Relaxed structures: P63/mmc WS2(0001) on P-4m2 InGaAs2(112) [zincblende (110)]

11 cells of WS2(0001) on 2 of InGaAs2(112), with [5-4-10] along [11-1]; the film is strained by +3.9% and −2.1% in the plane and +0.2% along its normal. The learned potential PET-MAD placed the film on the substrate, for up to three pairs of terminations. DFT then relaxed up to 6 Å on each side of the interface, with the rest of the substrate held and the rest of the film rigid, and the same atoms of each slab alone.

The interface (44 As, 22 Ga, 22 In, 88 S and 44 W atoms), relaxed in r2SCAN+rVV10:
220
Lattice="0 8.3214 0 -11.6777 0 0 0 0 60.48" pbc="T T F"
As -7.367 1.678 7.2
As -1.529 1.678 7.2
As -7.596 6.077 7.361
As -1.758 6.077 7.361
In -6.252 3.92 7.94
In -0.413 3.92 7.94
Ga -6.257 8.002 8.005
Ga -0.419 8.002 8.005
In -8.735 1.801 9.475
In -2.896 1.801 9.475
As -10.212 7.96 9.541
As -4.373 7.96 9.541
Ga -8.751 5.968 9.552
Ga -2.912 5.968 9.552
As -10.202 3.971 9.71
As -4.363 3.971 9.71
As -7.308 5.916 11.592
As -1.469 5.916 11.592
As -7.345 1.921 11.734
As -1.506 1.921 11.734
Ga -5.856 3.903 11.706
Ga -0.017 3.903 11.706
In -5.857 8.094 11.711
In -0.018 8.094 11.711
As -10.218 3.852 13.681
As -4.379 3.852 13.681
Ga -8.758 1.857 13.765
Ga -2.919 1.857 13.765
In -8.758 6.018 13.765
In -2.919 6.018 13.765
As -10.218 8.183 13.849
As -4.379 8.183 13.849
As -7.299 1.804 15.761
As -1.46 1.804 15.761
In -5.839 3.969 15.845
In 0 3.969 15.845
Ga -5.839 8.13 15.845
Ga 0 8.13 15.845
As -7.299 6.135 15.929
As -1.46 6.135 15.929
As -10.218 8.077 17.841
As -4.379 8.077 17.841
In -8.758 1.921 17.925
In -2.919 1.921 17.925
Ga -8.758 6.082 17.925
Ga -2.919 6.082 17.925
As -10.218 4.086 18.009
As -4.379 4.086 18.009
As -7.299 6.028 19.921
As -1.46 6.028 19.921
Ga -5.839 4.033 20.005
Ga 0 4.033 20.005
In -5.839 8.194 20.005
In 0 8.194 20.005
As -7.299 2.038 20.089
As -1.46 2.038 20.089
As -10.218 3.98 22.002
As -4.379 3.98 22.002
Ga -8.758 1.985 22.085
Ga -2.919 1.985 22.085
In -8.758 6.145 22.085
In -2.919 6.145 22.085
As -10.218 8.311 22.169
As -4.379 8.311 22.169
As -7.333 1.916 24.102
As -1.508 1.908 24.113
In -5.855 4.07 24.143
In -0.029 4.061 24.13
Ga -5.836 8.269 24.149
Ga -0.009 8.258 24.148
As -7.281 6.264 24.238
As -1.46 6.251 24.249
As -10.216 8.174 26.152
As -4.37 8.183 26.162
In -8.737 2.007 26.335
As -10.165 4.207 26.253
As -4.363 4.205 26.305
Ga -8.724 6.207 26.252
Ga -2.897 6.207 26.279
In -2.897 2.031 26.364
Ga -6.252 4.134 27.825
Ga -0.357 4.203 27.772
In -6.248 8.194 27.953
In -0.4 8.256 27.968
As -7.625 6.04 28.459
As -1.742 6.076 28.457
As -7.377 2.126 28.588
As -1.481 2.226 28.584
S -8.789 0.159 31.62
S -5.603 0.906 31.636
S -10.913 2.425 31.619
S -7.734 3.202 31.649
S -4.55 3.938 31.626
S -1.365 4.682 31.629
S -9.851 5.449 31.623
S -3.496 6.966 31.633
S -0.3 7.723 31.616
S -2.445 1.652 31.653
S -6.661 6.205 31.653
W -3.835 0.418 33.206
W -0.652 1.181 33.178
W -9.138 1.94 33.18
W -5.96 2.694 33.187
W -2.773 3.443 33.186
W -11.264 4.205 33.179
W -8.081 4.97 33.198
W -4.892 5.717 33.197
W -1.713 6.472 33.173
W -10.202 7.234 33.174
W -7.02 7.99 33.188
S -8.799 0.157 34.733
S -5.616 0.913 34.745
S -2.418 1.667 34.748
S -10.917 2.423 34.73
S -7.735 3.182 34.745
S -4.547 3.931 34.741
S -1.361 4.693 34.732
S -9.864 5.456 34.736
S -3.476 6.955 34.747
S -0.301 7.718 34.724
S -6.669 6.212 34.75
S -3.811 0.463 37.851
S -0.626 1.219 37.851
S -9.119 1.976 37.851
S -5.934 2.732 37.851
S -2.749 3.489 37.851
S -11.242 4.245 37.851
S -8.057 5.002 37.851
S -4.872 5.758 37.851
S -1.687 6.515 37.851
S -10.18 7.271 37.851
S -6.995 8.028 37.851
W -8.769 0.196 39.406
W -5.584 0.953 39.406
W -2.399 1.709 39.406
W -10.892 2.466 39.406
W -7.707 3.222 39.406
W -4.522 3.979 39.406
W -1.338 4.735 39.406
W -9.831 5.492 39.406
W -6.646 6.248 39.406
W -3.461 7.005 39.406
W -0.276 7.761 39.406
S -3.811 0.462 40.96
S -0.626 1.219 40.96
S -9.119 1.975 40.96
S -5.934 2.732 40.96
S -2.749 3.488 40.96
S -11.242 4.245 40.96
S -8.057 5.001 40.96
S -4.873 5.758 40.96
S -1.688 6.514 40.96
S -10.181 7.271 40.96
S -6.996 8.027 40.96
S -8.774 0.196 44.074
S -5.589 0.952 44.074
S -2.404 1.708 44.074
S -10.897 2.465 44.074
S -7.712 3.221 44.074
S -4.528 3.978 44.074
S -1.343 4.734 44.074
S -9.836 5.491 44.074
S -6.651 6.247 44.074
S -3.466 7.004 44.074
S -0.281 7.76 44.074
W -3.815 0.463 45.628
W -0.63 1.22 45.628
W -9.123 1.976 45.628
W -5.938 2.733 45.628
W -2.753 3.489 45.628
W -11.246 4.246 45.628
W -8.061 5.002 45.628
W -4.876 5.759 45.628
W -1.692 6.515 45.628
W -10.184 7.272 45.628
W -7 8.028 45.628
S -8.773 0.196 47.183
S -5.588 0.953 47.183
S -2.403 1.709 47.183
S -10.896 2.466 47.183
S -7.711 3.222 47.183
S -4.527 3.979 47.183
S -1.342 4.735 47.183
S -9.835 5.492 47.183
S -6.65 6.248 47.183
S -3.465 7.005 47.183
S -0.28 7.761 47.183
S -3.803 0.476 50.247
S -0.618 1.233 50.247
S -9.111 1.989 50.247
S -5.926 2.746 50.247
S -2.741 3.502 50.247
S -11.234 4.259 50.247
S -8.049 5.015 50.247
S -4.864 5.772 50.247
S -1.68 6.528 50.247
S -10.172 7.285 50.247
S -6.988 8.041 50.247
W -8.762 0.208 51.801
W -5.577 0.964 51.801
W -2.393 1.721 51.801
W -10.886 2.477 51.801
W -7.701 3.234 51.801
W -4.516 3.99 51.801
W -1.331 4.747 51.801
W -9.824 5.503 51.801
W -6.639 6.26 51.801
W -3.454 7.016 51.801
W -0.269 7.773 51.801
S -3.803 0.472 53.355
S -0.618 1.229 53.355
S -9.111 1.985 53.355
S -5.926 2.742 53.355
S -2.741 3.498 53.355
S -11.234 4.255 53.355
S -8.049 5.011 53.355
S -4.864 5.768 53.355
S -1.68 6.524 53.355
S -10.173 7.281 53.355
S -6.988 8.037 53.355

The strained slab of P63/mmc WS2(0001) alone (88 S and 44 W atoms), relaxed in r2SCAN+rVV10:
132
Lattice="0 8.3214 0 -11.6777 0 0 0 0 35.84" pbc="T T F"
S -8.792 0.164 7.065
S -5.607 0.92 7.066
S -2.422 1.676 7.066
S -10.915 2.433 7.065
S -7.73 3.189 7.066
S -4.545 3.946 7.066
S -1.361 4.702 7.066
S -9.853 5.459 7.066
S -6.669 6.215 7.066
S -3.484 6.972 7.066
S -0.299 7.728 7.066
W -3.832 0.432 8.618
W -0.647 1.188 8.618
W -9.14 1.945 8.618
W -5.955 2.701 8.618
W -2.77 3.458 8.618
W -11.263 4.214 8.618
W -8.078 4.971 8.618
W -4.893 5.728 8.618
W -1.708 6.484 8.618
W -10.201 7.24 8.618
W -7.017 7.997 8.618
S -8.792 0.164 10.171
S -5.607 0.92 10.171
S -2.422 1.677 10.171
S -10.915 2.433 10.171
S -7.73 3.189 10.171
S -4.545 3.946 10.171
S -1.36 4.702 10.171
S -9.853 5.459 10.171
S -6.669 6.215 10.171
S -3.484 6.972 10.171
S -0.299 7.728 10.171
S -3.827 0.439 13.253
S -0.642 1.196 13.253
S -9.135 1.952 13.253
S -5.95 2.708 13.253
S -2.765 3.465 13.253
S -11.258 4.221 13.253
S -8.073 4.978 13.253
S -4.889 5.734 13.253
S -1.704 6.491 13.253
S -10.197 7.247 13.253
S -7.012 8.004 13.253
W -8.785 0.173 14.808
W -5.6 0.929 14.808
W -2.416 1.686 14.808
W -10.909 2.442 14.808
W -7.724 3.199 14.808
W -4.539 3.955 14.808
W -1.354 4.712 14.808
W -9.847 5.468 14.808
W -6.662 6.224 14.808
W -3.477 6.981 14.808
W -0.292 7.737 14.808
S -3.827 0.439 16.362
S -0.643 1.195 16.362
S -9.136 1.952 16.362
S -5.951 2.708 16.362
S -2.766 3.465 16.362
S -11.259 4.221 16.362
S -8.074 4.978 16.362
S -4.889 5.734 16.362
S -1.704 6.491 16.362
S -10.197 7.247 16.362
S -7.012 8.004 16.362
S -8.79 0.172 19.476
S -5.606 0.928 19.476
S -2.421 1.685 19.476
S -10.914 2.441 19.476
S -7.729 3.198 19.476
S -4.544 3.954 19.476
S -1.359 4.711 19.476
S -9.852 5.467 19.476
S -6.667 6.224 19.476
S -3.482 6.98 19.476
S -0.297 7.737 19.476
W -3.831 0.44 21.03
W -0.646 1.196 21.03
W -9.139 1.953 21.03
W -5.954 2.709 21.03
W -2.77 3.466 21.03
W -11.262 4.222 21.03
W -8.078 4.979 21.03
W -4.893 5.735 21.03
W -1.708 6.492 21.03
W -10.201 7.248 21.03
W -7.016 8.005 21.03
S -8.789 0.173 22.585
S -5.604 0.929 22.585
S -2.42 1.686 22.585
S -10.913 2.442 22.585
S -7.728 3.199 22.585
S -4.543 3.955 22.585
S -1.358 4.712 22.585
S -9.851 5.468 22.585
S -6.666 6.225 22.585
S -3.481 6.981 22.585
S -0.297 7.738 22.585
S -3.819 0.453 25.649
S -0.634 1.209 25.649
S -9.127 1.966 25.649
S -5.942 2.722 25.649
S -2.758 3.479 25.649
S -11.25 4.235 25.649
S -8.066 4.992 25.649
S -4.881 5.748 25.649
S -1.696 6.505 25.649
S -10.189 7.261 25.649
S -7.004 8.018 25.649
W -8.779 0.184 27.203
W -5.594 0.941 27.203
W -2.409 1.697 27.203
W -10.902 2.454 27.203
W -7.717 3.21 27.203
W -4.532 3.967 27.203
W -1.347 4.723 27.203
W -9.84 5.48 27.203
W -6.655 6.236 27.203
W -3.471 6.993 27.203
W -0.286 7.749 27.203
S -3.819 0.449 28.757
S -0.634 1.205 28.757
S -9.127 1.962 28.757
S -5.942 2.718 28.757
S -2.758 3.475 28.757
S -11.251 4.231 28.757
S -8.066 4.988 28.757
S -4.881 5.744 28.757
S -1.696 6.501 28.757
S -10.189 7.257 28.757
S -7.004 8.014 28.757
